Relaxed surfaces of ZnFe2Se4O16 (P-1)

Miller indices refer to the conventional cell with roughly a = 8.6 Å, b = 8.6 Å, c = 17.4 Å, alpha = 79.9°, beta = 96.0°, gamma = 120.0°. A slab's termination, or an adsorbate's site, needn't be the most stable one. Unless it was free, the lattice is the bulk crystal's, which may come from another functional.

A (001) slab with H2O added as an adsorbate (6 Fe, 2 H, 49 O, 12 Se and 3 Zn atoms, net moment 10 μB), relaxed in r2SCAN with the first 52 atoms held:
72
Lattice="8.6054 0 0 4.2993 7.4595 0 0 0 29.4428" pbc="T T F"
O 4.62 2.009 6.082
O 8.441 6.131 6.076
O 11.568 7.394 6.083
Zn 5.342 0.203 6.339
Se 7.94 0.088 7.593
O 0.643 1.087 7.57
Se 4.15 2.513 7.592
O 2.631 3.147 7.568
O 8.459 3.842 7.567
Se 8.248 5.475 7.588
O 5.256 3.586 8.15
O 4.008 6.054 8.149
O 6.77 5.898 8.152
O 6.704 0.782 8.439
O 4.171 1.096 8.437
O 9.469 6.209 8.422
Fe 9.647 2.692 8.751
Fe 5.344 5.18 9.4
Fe 5.347 0.207 9.867
O 2.279 1.795 9.979
O 8.249 2.075 9.979
O 9.808 4.221 9.968
O 6.728 4.276 10.476
O 3.869 4.431 10.473
O 5.431 6.836 10.47
O 5.8 1.793 10.942
O 10.789 6.478 10.94
O 8.044 7.269 10.94
Se 2.231 0.499 10.994
Se 7.152 2.762 10.995
Se 10.951 4.822 10.991
O 1.836 0.987 12.483
O 7.774 2.857 12.485
O 10.721 4.232 12.478
Zn 9.647 2.695 13.471
O 8.572 1.158 14.464
O 2.914 2.533 14.458
O 8.852 4.403 14.459
Se 3.536 2.628 15.947
Se 8.458 4.891 15.949
Se 8.343 0.568 15.952
O 4.888 3.597 16.001
O 6.943 5.58 16.003
O 4.198 6.372 16.003
O 6.819 0.959 16.47
O 3.96 1.114 16.467
O 9.557 6.014 16.473
O 0.88 1.169 16.974
O 2.439 3.315 16.964
O 8.409 3.595 16.963
Fe 5.341 5.183 17.076
Fe 5.344 0.21 17.543
Fe 9.647 2.698 18.192
O 6.525 4.295 18.485
O 3.985 4.601 18.493
O 5.52 6.65 18.49
O 5.429 1.809 18.797
O 10.985 6.795 18.804
O 8.221 6.948 18.805
Se 6.532 2.895 19.335
Se 11.374 5.297 19.343
Se 6.727 7.361 19.339
O 2.218 1.537 19.378
O 8.054 2.26 19.379
O 10.06 4.299 19.379
O 6.082 3.363 20.865
Zn 5.312 5.185 20.949
O 3.389 5.451 20.878
O 6.541 6.736 20.868
O 5.814 5.123 22.998
H 6.3 4.292 23.077
H 6.475 5.822 23.084

A (001) slab with NH3 added as an adsorbate (6 Fe, 3 H, 1 N, 48 O, 12 Se and 3 Zn atoms, net moment 10 μB), relaxed in r2SCAN with the first 52 atoms held:
73
Lattice="8.6054 0 0 4.2993 7.4595 0 0 0 29.4428" pbc="T T F"
O 4.62 2.009 6.082
O 8.441 6.131 6.076
O 11.568 7.394 6.083
Zn 5.342 0.203 6.339
Se 7.94 0.088 7.593
O 0.643 1.087 7.57
Se 4.15 2.513 7.592
O 2.631 3.147 7.568
O 8.459 3.842 7.567
Se 8.248 5.475 7.588
O 5.256 3.586 8.15
O 4.008 6.054 8.149
O 6.77 5.898 8.152
O 6.704 0.782 8.439
O 4.171 1.096 8.437
O 9.469 6.209 8.422
Fe 9.647 2.692 8.751
Fe 5.344 5.18 9.4
Fe 5.347 0.207 9.867
O 2.279 1.795 9.979
O 8.249 2.075 9.979
O 9.808 4.221 9.968
O 6.728 4.276 10.476
O 3.869 4.431 10.473
O 5.431 6.836 10.47
O 5.8 1.793 10.942
O 10.789 6.478 10.94
O 8.044 7.269 10.94
Se 2.231 0.499 10.994
Se 7.152 2.762 10.995
Se 10.951 4.822 10.991
O 1.836 0.987 12.483
O 7.774 2.857 12.485
O 10.721 4.232 12.478
Zn 9.647 2.695 13.471
O 8.572 1.158 14.464
O 2.914 2.533 14.458
O 8.852 4.403 14.459
Se 3.536 2.628 15.947
Se 8.458 4.891 15.949
Se 8.343 0.568 15.952
O 4.888 3.597 16.001
O 6.943 5.58 16.003
O 4.198 6.372 16.003
O 6.819 0.959 16.47
O 3.96 1.114 16.467
O 9.557 6.014 16.473
O 0.88 1.169 16.974
O 2.439 3.315 16.964
O 8.409 3.595 16.963
Fe 5.341 5.183 17.076
Fe 5.344 0.21 17.543
Fe 9.646 2.697 18.191
O 6.526 4.293 18.483
O 3.98 4.601 18.484
O 5.517 6.648 18.493
O 5.428 1.808 18.804
O 10.984 6.796 18.804
O 8.217 6.945 18.803
Se 6.531 2.897 19.338
Se 11.374 5.296 19.338
Se 6.725 7.357 19.341
O 2.216 1.535 19.38
O 8.053 2.26 19.38
O 10.061 4.297 19.379
O 6.09 3.363 20.871
O 3.392 5.446 20.872
O 6.547 6.746 20.877
Zn 5.344 5.186 21.013
N 5.338 5.179 23.092
H 5.733 4.313 23.438
H 4.39 5.266 23.436
H 5.887 5.953 23.448

A (001) slab with NH3 added as an adsorbate (6 Fe, 3 H, 1 N, 48 O, 12 Se and 3 Zn atoms, net moment 10 μB), relaxed in r2SCAN with the first 52 atoms held:
73
Lattice="8.6054 0 0 4.2993 7.4595 0 0 0 29.4428" pbc="T T F"
O 4.62 2.009 6.082
O 8.441 6.131 6.076
O 11.568 7.394 6.083
Zn 5.342 0.203 6.339
Se 7.94 0.088 7.593
O 0.643 1.087 7.57
Se 4.15 2.513 7.592
O 2.631 3.147 7.568
O 8.459 3.842 7.567
Se 8.248 5.475 7.588
O 5.256 3.586 8.15
O 4.008 6.054 8.149
O 6.77 5.898 8.152
O 6.704 0.782 8.439
O 4.171 1.096 8.437
O 9.469 6.209 8.422
Fe 9.647 2.692 8.751
Fe 5.344 5.18 9.4
Fe 5.347 0.207 9.867
O 2.279 1.795 9.979
O 8.249 2.075 9.979
O 9.808 4.221 9.968
O 6.728 4.276 10.476
O 3.869 4.431 10.473
O 5.431 6.836 10.47
O 5.8 1.793 10.942
O 10.789 6.478 10.94
O 8.044 7.269 10.94
Se 2.231 0.499 10.994
Se 7.152 2.762 10.995
Se 10.951 4.822 10.991
O 1.836 0.987 12.483
O 7.774 2.857 12.485
O 10.721 4.232 12.478
Zn 9.647 2.695 13.471
O 8.572 1.158 14.464
O 2.914 2.533 14.458
O 8.852 4.403 14.459
Se 3.536 2.628 15.947
Se 8.458 4.891 15.949
Se 8.343 0.568 15.952
O 4.888 3.597 16.001
O 6.943 5.58 16.003
O 4.198 6.372 16.003
O 6.819 0.959 16.47
O 3.96 1.114 16.467
O 9.557 6.014 16.473
O 0.88 1.169 16.974
O 2.439 3.315 16.964
O 8.409 3.595 16.963
Fe 5.341 5.183 17.076
Fe 5.344 0.21 17.543
Fe 9.652 2.713 18.202
O 6.522 4.411 18.425
O 4.006 4.849 18.497
O 5.416 1.934 18.731
O 8.148 7.069 18.723
O 10.963 6.935 18.867
Se 6.505 3.01 19.306
O 9.997 4.433 19.253
O 2.331 1.795 19.36
O 8.027 2.377 19.379
Se 11.311 5.408 19.354
O 5.689 6.784 19.638
Se 2.763 0.253 19.792
O 6.043 3.513 20.814
Zn 5.25 5.327 20.883
O 3.266 5.433 20.907
O 3.317 0.233 21.309
H 6.628 6.609 22.496
N 5.925 5.887 22.703
H 6.378 5.121 23.188
H 5.219 6.278 23.314

A (001) slab (6 Fe, 48 O, 12 Se and 3 Zn atoms, net moment 10 μB), relaxed in r2SCAN with the first 52 atoms held:
69
Lattice="8.6054 0 0 4.2993 7.4595 0 0 0 29.4428" pbc="T T F"
O 4.62 2.009 6.082
O 8.441 6.131 6.076
O 11.568 7.394 6.083
Zn 5.342 0.203 6.339
Se 7.94 0.088 7.593
O 0.643 1.087 7.57
Se 4.15 2.513 7.592
O 2.631 3.147 7.568
O 8.459 3.842 7.567
Se 8.248 5.475 7.588
O 5.256 3.586 8.15
O 4.008 6.054 8.149
O 6.77 5.898 8.152
O 6.704 0.782 8.439
O 4.171 1.096 8.437
O 9.469 6.209 8.422
Fe 9.647 2.692 8.751
Fe 5.344 5.18 9.4
Fe 5.347 0.207 9.867
O 2.279 1.795 9.979
O 8.249 2.075 9.979
O 9.808 4.221 9.968
O 6.728 4.276 10.476
O 3.869 4.431 10.473
O 5.431 6.836 10.47
O 5.8 1.793 10.942
O 10.789 6.478 10.94
O 8.044 7.269 10.94
Se 2.231 0.499 10.994
Se 7.152 2.762 10.995
Se 10.951 4.822 10.991
O 1.836 0.987 12.483
O 7.774 2.857 12.485
O 10.721 4.232 12.478
Zn 9.647 2.695 13.471
O 8.572 1.158 14.464
O 2.914 2.533 14.458
O 8.852 4.403 14.459
Se 3.536 2.628 15.947
Se 8.458 4.891 15.949
Se 8.343 0.568 15.952
O 4.888 3.597 16.001
O 6.943 5.58 16.003
O 4.198 6.372 16.003
O 6.819 0.959 16.47
O 3.96 1.114 16.467
O 9.557 6.014 16.473
O 0.88 1.169 16.974
O 2.439 3.315 16.964
O 8.409 3.595 16.963
Fe 5.341 5.183 17.076
Fe 5.344 0.21 17.543
Fe 9.646 2.697 18.192
O 6.516 4.294 18.508
O 3.985 4.609 18.505
O 5.518 6.641 18.522
O 5.43 1.803 18.795
O 10.977 6.796 18.795
O 8.218 6.951 18.791
Se 11.352 5.302 19.35
O 2.23 1.548 19.377
O 8.056 2.242 19.374
Se 6.536 2.875 19.351
O 10.043 4.303 19.373
Se 6.74 7.374 19.356
Zn 5.345 5.186 20.602
O 6.067 3.38 20.861
O 3.418 5.456 20.859
O 6.548 6.717 20.867
